Computed properties of Y6Si2CI6 (C2/m)

This crystal was built from Y2CI2 (R-3m; itself a constructed crystal) by replacing 66.7% of the C by Si in an ordered pattern.

How was it computed?
We optimised the atoms and lattice with plane-wave r2SCAN+D3(BJ) in VASP, keeping the symmetry. We then ran the hybrid HSE06+D3(BJ) (VASP) on the result. For comparison we relaxed it with rev-vdW-DF2 (VASP).

Computing times, on virtual CPUs of a shared AMD EPYC server
Method | k-points | One run
r2SCAN+D3(BJ) (VASP) | 6×6×3 | not given
r2SCAN+D3(BJ) (GPAW) | 6×6×3 | 81 min on 8 CPUs
rev-vdW-DF2 (VASP) | 6×6×3 | not given
SCAN+rVV10 (VASP) | 6×6×3 | not given
HSE06+D3(BJ) (VASP) | 3×3×2 | not given
One run is the wall time to compute the 15-atom cell from scratch, at fixed geometry with those k-points, plus any analysis of its bands, orbitals and charges, which differs between methods. Semilocal runs correct the energies, forces and stresses of HSE06+D3(BJ) (VASP) for a coarse k-mesh, and a single run's time leaves them out.

Spin-orbit coupling is left out of the properties listed below, though the crystal holds I. The formation energy's elemental references include diamond-cubic C and the I2 molecule. The HSE06+D3(BJ) k-mesh is coarse, which can put its gap about 0.05 eV off.

Where are the atoms?
{"space_group": "C2/m (No. 12)", "abc_angstrom": [7.095, 12.289, 10.782], "angles": [90, 102.67, 90], "sites": [["Si", "4g", 0, 0.1667, 0], ["C", "2b", 0, 0.5, 0], ["Y", "4i", 0.8548, 0, 0.1377], ["Y", "8j", 0.3915, 0.1543, 0.1377], ["I", "8j", 0.2811, 0.3301, 0.3337], ["I", "4i", 0.2718, 0, 0.3341]]}

What is known of its stability?
Its r2SCAN+D3(BJ) energy of mixing from Y2CI2 and Y2SiI2 in the R-3m structure is +24 meV/atom.

What does the calculation predict?
Property | Method and value
Band gap (eV) | r2SCAN+D3(BJ) gives 0.53, HSE06+D3(BJ) gives 0.79, rev-vdW-DF2 gives 0.22
Formation energy (eV/atom) | r2SCAN+D3(BJ) gives −1.453, rev-vdW-DF2 gives −1.324
Volume per atom (Å³) | r2SCAN+D3(BJ) gives 30.57, rev-vdW-DF2 gives 30.14
Harmonic-mean hole mass (m_e) | r2SCAN+D3(BJ) gives 0.64

In r2SCAN+D3(BJ) the gap is indirect; the valence edge is mainly Y d, I p and Si p; the conduction edge is mainly Y d.